Relaxed structures: Pm-3m FeCo(110) on Pnnm CrB4(100)

4 cells of FeCo(110) on 3 of CrB4(100), with [001] along [001]; the film is strained by +2.2% and +0.6% in the plane and −1.6% along its normal. The learned potential PET-MAD placed the film on the substrate, for up to three pairs of terminations. DFT then relaxed up to 6 Å on each side of the interface, with the rest of the substrate held and the rest of the film rigid, and the same atoms of each slab alone.

The interface (60 B, 24 Co, 15 Cr and 24 Fe atoms), relaxed in r2SCAN+rVV10:
123
Lattice="2.8451 0 0 0 16.3548 0 0 0 35.84" pbc="T T F"
Cr 1.425 2.754 6.909
Cr 1.425 8.205 6.909
Cr 1.425 13.657 6.909
B 1.423 0.821 7.764
B 1.423 6.272 7.764
B 1.423 11.724 7.764
B 1.422 4.541 7.867
B 1.422 9.992 7.867
B 1.422 15.444 7.867
B 0.002 1.781 8.054
B 0.002 7.233 8.054
B 0.002 12.684 8.054
B 0.002 3.562 8.294
B 0.002 9.014 8.294
B 0.002 14.466 8.294
Cr 0 0.028 9.244
Cr 0 5.479 9.244
Cr 0 10.931 9.244
B 0.001 1.976 10.064
B 0.001 7.428 10.064
B 0.001 12.88 10.064
B 0.001 3.682 10.215
B 0.001 9.134 10.215
B 0.001 14.585 10.215
B 1.424 0.978 10.515
B 1.424 6.429 10.515
B 1.424 11.881 10.515
B 1.422 4.711 10.79
B 1.422 10.163 10.79
B 1.422 15.615 10.79
Cr 1.423 2.726 11.569
Cr 1.423 8.177 11.569
Cr 1.423 13.629 11.569
B 1.423 0.717 12.337
B 1.423 6.169 12.337
B 1.423 11.621 12.337
B 1.423 4.47 12.629
B 1.423 9.921 12.629
B 1.423 15.373 12.629
B 0 1.744 12.861
B 0 7.195 12.861
B 0 12.647 12.861
B 0 3.443 13.154
B 0 8.895 13.154
B 0 14.346 13.154
Cr 0 5.481 13.926
Cr 0 10.88 13.928
Cr 0 16.352 13.944
B 0 2.041 14.664
B 0 7.425 14.721
B 0 12.796 14.838
B 0 14.546 14.949
B 0 3.755 15.014
B 0 9.09 14.958
B 1.423 1.001 15.183
B 1.423 6.449 15.216
B 1.423 10.06 15.318
B 1.423 11.749 15.399
B 1.423 15.608 15.443
B 1.423 4.77 15.506
Cr 1.423 2.735 16.274
Cr 1.423 13.672 16.355
Cr 1.423 8.218 16.471
B 1.423 6.053 16.926
B 1.423 10.379 17.005
B 1.423 0.809 17.08
B 1.423 15.515 17.321
B 0 1.707 17.508
B 0 6.885 17.518
B 0 9.502 17.541
B 0 14.633 17.64
B 0 3.39 17.683
B 1.423 4.413 17.695
B 0 12.953 17.729
B 1.423 11.984 17.779
Co 0 0.035 18.787
Fe 1.423 6.22 19.039
Fe 1.423 2.211 19.054
Fe 1.423 10.151 19.079
Fe 1.423 14.142 19.137
Co 0 8.183 19.16
Co 0 4.281 19.402
Co 0 12.075 19.464
Fe 1.423 16.341 20.948
Co 0 2.05 21.082
Fe 1.423 8.17 21.108
Co 0 14.292 21.137
Co 0 6.17 21.155
Co 0 10.169 21.178
Fe 1.423 4.112 21.252
Fe 1.423 12.233 21.292
Fe 1.423 2.013 23.098
Fe 1.423 6.137 23.128
Co 0 8.163 23.137
Fe 1.423 10.193 23.14
Fe 1.423 14.326 23.121
Co 0 16.35 23.059
Co 0 4.074 23.175
Co 0 12.258 23.197
Co 0 2.035 25.115
Fe 1.423 4.08 25.115
Co 0 6.124 25.115
Fe 1.423 8.169 25.115
Co 0 10.213 25.115
Fe 1.423 12.257 25.115
Co 0 14.302 25.115
Fe 1.423 16.346 25.115
Fe 1.423 2.035 27.083
Co 0 4.08 27.083
Fe 1.423 6.124 27.083
Co 0 8.169 27.083
Fe 1.423 10.213 27.083
Co 0 12.257 27.083
Fe 1.423 14.302 27.083
Co 0 16.346 27.083
Co 0 2.035 29.052
Fe 1.423 4.08 29.052
Co 0 6.124 29.052
Fe 1.423 8.169 29.052
Co 0 10.213 29.052
Fe 1.423 12.257 29.052
Co 0 14.302 29.052
Fe 1.423 16.346 29.052

The strained slab of Pm-3m FeCo(110) alone (24 Co and 24 Fe atoms), relaxed in r2SCAN+rVV10:
48
Lattice="2.8451 0 0 0 16.3548 0 0 0 23.04" pbc="T T F"
Fe 1.42 1.961 6.555
Co 2.843 4.006 6.648
Fe 1.42 6.05 6.555
Co 2.843 8.095 6.648
Fe 1.42 10.139 6.555
Co 2.843 12.183 6.648
Fe 1.42 14.227 6.555
Co 2.843 16.272 6.648
Co 2.842 1.963 8.546
Fe 1.42 4.007 8.523
Co 2.842 6.052 8.546
Fe 1.42 8.096 8.523
Co 2.842 10.14 8.546
Fe 1.42 12.185 8.523
Co 2.842 14.229 8.546
Fe 1.42 16.273 8.523
Fe 1.42 1.96 10.524
Co 2.842 4.004 10.53
Fe 1.42 6.049 10.524
Co 2.842 8.093 10.53
Fe 1.42 10.138 10.524
Co 2.842 12.182 10.53
Fe 1.42 14.226 10.524
Co 2.842 16.27 10.53
Co 2.842 1.961 12.504
Fe 1.42 4.005 12.504
Co 2.842 6.05 12.504
Fe 1.42 8.094 12.504
Co 2.842 10.138 12.504
Fe 1.42 12.183 12.504
Co 2.842 14.227 12.504
Fe 1.42 16.271 12.504
Fe 1.42 1.961 14.473
Co 2.842 4.005 14.473
Fe 1.42 6.05 14.473
Co 2.842 8.094 14.473
Fe 1.42 10.138 14.473
Co 2.842 12.183 14.473
Fe 1.42 14.227 14.473
Co 2.842 16.271 14.473
Co 2.842 1.961 16.441
Fe 1.42 4.005 16.441
Co 2.842 6.05 16.441
Fe 1.42 8.094 16.441
Co 2.842 10.138 16.441
Fe 1.42 12.183 16.441
Co 2.842 14.227 16.441
Fe 1.42 16.271 16.441

The interface (60 B, 24 Co, 15 Cr and 24 Fe atoms), relaxed in r2SCAN+rVV10:
123
Lattice="2.8451 0 0 0 16.3548 0 0 0 35.84" pbc="T T F"
B 1.422 4.138 6.65
B 1.422 9.59 6.65
B 1.422 15.042 6.65
B 2.844 3.291 6.933
B 2.844 8.743 6.933
B 2.844 14.194 6.933
Cr 2.844 5.406 7.468
Cr 2.844 10.858 7.468
Cr 2.844 16.31 7.468
B 0 2.039 8.252
B 0 7.491 8.252
B 0 12.943 8.252
B 0.001 3.728 8.647
B 0.001 9.18 8.647
B 0.001 14.631 8.647
B 1.423 1.048 8.691
B 1.423 6.5 8.691
B 1.423 11.952 8.691
B 1.421 4.769 9.103
B 1.421 10.221 9.103
B 1.421 15.672 9.103
Cr 1.421 2.729 9.925
Cr 1.421 8.181 9.925
Cr 1.421 13.632 9.925
B 1.423 0.719 10.614
B 1.423 6.171 10.614
B 1.423 11.622 10.614
B 1.423 4.478 10.942
B 1.423 9.93 10.942
B 1.423 15.381 10.942
B 0 1.744 11.164
B 0 7.195 11.164
B 0 12.647 11.164
B 0 3.443 11.457
B 0 8.895 11.457
B 0 14.346 11.457
Cr 0 0 12.225
Cr 0 5.452 12.225
Cr 0 10.903 12.225
B 0 2.009 12.993
B 0 7.46 12.993
B 0 12.912 12.993
B 0 3.714 13.332
B 0 9.169 13.261
B 0 14.608 13.274
B 1.423 6.429 13.51
B 1.423 11.877 13.495
B 1.423 0.981 13.556
B 1.423 10.191 13.793
B 1.423 15.623 13.793
B 1.423 4.74 13.882
Cr 1.423 8.186 14.504
Cr 1.423 13.609 14.513
Cr 1.423 2.732 14.661
B 1.423 11.612 15.338
B 1.423 0.701 15.386
B 1.423 6.17 15.353
B 1.423 15.302 15.648
B 1.423 9.927 15.679
B 1.423 4.469 15.846
B 0 7.249 15.77
B 0 12.624 15.812
B 0 1.735 15.99
B 0 8.951 16.021
B 0 14.29 16.067
B 0 3.452 16.309
Cr 0 16.239 16.907
Cr 0 10.951 16.955
Cr 0 5.663 17.105
B 0 7.872 17.372
B 0 13.137 17.524
B 0 1.942 17.806
B 1.423 7.156 17.997
B 1.423 12.159 18.008
B 1.423 0.794 18.053
Co 1.423 14.155 19.069
Fe 0 3.926 19.19
Co 1.423 10.053 19.202
Fe 0 7.931 19.407
Fe 0 16.254 19.402
Co 1.423 2.055 19.466
Co 1.423 5.835 19.466
Fe 0 12.068 19.479
Fe 0 14.136 21.211
Co 1.423 3.893 21.336
Fe 0 10.013 21.262
Co 1.423 16.184 21.348
Fe 0 1.868 21.387
Fe 0 5.913 21.368
Co 1.423 7.967 21.362
Co 1.423 12.074 21.373
Co 1.423 1.846 23.345
Fe 0 3.893 23.313
Co 1.423 5.937 23.34
Fe 0 7.989 23.324
Co 1.423 10.028 23.298
Fe 0 12.074 23.322
Co 1.423 14.119 23.281
Fe 0 16.145 23.318
Fe 0 1.847 25.302
Co 1.423 3.892 25.302
Fe 0 5.936 25.302
Co 1.423 7.98 25.302
Fe 0 10.025 25.302
Co 1.423 12.069 25.302
Fe 0 14.113 25.302
Co 1.423 16.158 25.302
Co 1.423 1.847 27.27
Fe 0 3.892 27.27
Co 1.423 5.936 27.27
Fe 0 7.98 27.27
Co 1.423 10.025 27.27
Fe 0 12.069 27.27
Co 1.423 14.113 27.27
Fe 0 16.158 27.27
Fe 0 1.847 29.238
Co 1.423 3.892 29.238
Fe 0 5.936 29.238
Co 1.423 7.98 29.238
Fe 0 10.025 29.238
Co 1.423 12.069 29.238
Fe 0 14.113 29.238
Co 1.423 16.158 29.238

The interface (60 B, 24 Co, 15 Cr and 24 Fe atoms), relaxed in r2SCAN+rVV10:
123
Lattice="2.8451 0 0 0 16.3548 0 0 0 35.84" pbc="T T F"
B 1.421 0.831 6.814
B 1.421 6.283 6.814
B 1.421 11.735 6.814
B 2.842 1.748 6.896
B 2.842 7.199 6.896
B 2.842 12.651 6.896
B 1.42 4.333 7.072
B 1.42 9.785 7.072
B 1.42 15.236 7.072
B 2.841 3.399 7.309
B 2.841 8.851 7.309
B 2.841 14.303 7.309
Cr 2.844 5.439 8.042
Cr 2.844 10.89 8.042
Cr 2.844 16.342 8.042
B 0 2.029 8.823
B 0 7.48 8.823
B 0 12.932 8.823
B 0.001 3.711 9.168
B 0.001 9.163 9.168
B 0.001 14.614 9.168
B 1.422 0.999 9.372
B 1.422 6.451 9.372
B 1.422 11.902 9.372
B 1.421 4.73 9.687
B 1.421 10.182 9.687
B 1.421 15.633 9.687
Cr 1.421 2.728 10.437
Cr 1.421 8.179 10.437
Cr 1.421 13.631 10.437
B 1.423 0.717 11.206
B 1.423 6.169 11.206
B 1.423 11.621 11.206
B 1.423 4.47 11.499
B 1.423 9.921 11.499
B 1.423 15.373 11.499
B 0 1.744 11.73
B 0 7.195 11.73
B 0 12.647 11.73
B 0 3.443 12.023
B 0 8.895 12.023
B 0 14.346 12.023
Cr 0 0 12.791
Cr 0 5.452 12.791
Cr 0 10.903 12.791
B 2.838 1.995 13.56
B 0.001 7.44 13.583
B 0.006 12.903 13.585
B 2.836 3.698 13.84
B 0.007 9.147 13.854
B 0.004 14.609 13.872
B 1.415 0.973 14.123
B 1.432 11.88 14.14
B 1.419 6.414 14.155
B 1.412 4.7 14.322
B 1.433 10.163 14.34
B 1.421 15.624 14.375
Cr 1.406 2.743 15.085
Cr 1.431 8.193 15.125
Cr 1.427 13.646 15.141
B 1.41 0.79 15.973
B 1.404 6.267 16.042
B 1.462 11.697 15.997
B 1.409 4.501 16.202
B 1.462 9.955 16.207
B 1.405 15.394 16.281
B 2.825 1.81 16.505
B 2.835 3.521 16.609
B 2.827 7.265 16.585
B 0.034 8.984 16.643
B 0.04 12.696 16.561
B 2.829 14.411 16.736
Cr 2.827 0.035 17.446
Cr 2.816 5.413 17.434
Cr 0.041 10.879 17.441
Co 2.52 2.644 18.622
Fe 0.542 8.8 18.986
Fe 0.533 12.937 18.951
Co 2.067 6.755 19.208
Co 2.07 14.972 19.191
Fe 0.948 4.558 19.336
Fe 0.957 0.785 19.367
Co 1.839 10.872 19.395
Fe 0.687 2.686 21.116
Co 2.026 8.818 21.135
Co 2.026 12.917 21.124
Fe 0.648 14.94 21.14
Fe 0.647 6.787 21.151
Co 2.173 0.631 21.291
Co 2.167 4.742 21.274
Fe 0.536 10.868 21.253
Fe 0.627 8.815 23.142
Fe 0.627 12.92 23.137
Fe 0.694 0.644 23.207
Co 2.101 2.69 23.167
Fe 0.69 4.733 23.201
Co 2.077 6.785 23.171
Co 2.03 10.867 23.202
Co 2.079 14.946 23.169
Co 2.076 0.647 25.161
Fe 0.653 2.691 25.161
Co 2.076 4.735 25.161
Fe 0.653 6.78 25.161
Co 2.076 8.824 25.161
Fe 0.653 10.868 25.161
Co 2.076 12.913 25.161
Fe 0.653 14.957 25.161
Fe 0.653 0.647 27.13
Co 2.076 2.691 27.13
Fe 0.653 4.735 27.13
Co 2.076 6.78 27.13
Fe 0.653 8.824 27.13
Co 2.076 10.868 27.13
Fe 0.653 12.913 27.13
Co 2.076 14.957 27.13
Co 2.076 0.647 29.098
Fe 0.653 2.691 29.098
Co 2.076 4.735 29.098
Fe 0.653 6.78 29.098
Co 2.076 8.824 29.098
Fe 0.653 10.868 29.098
Co 2.076 12.913 29.098
Fe 0.653 14.957 29.098
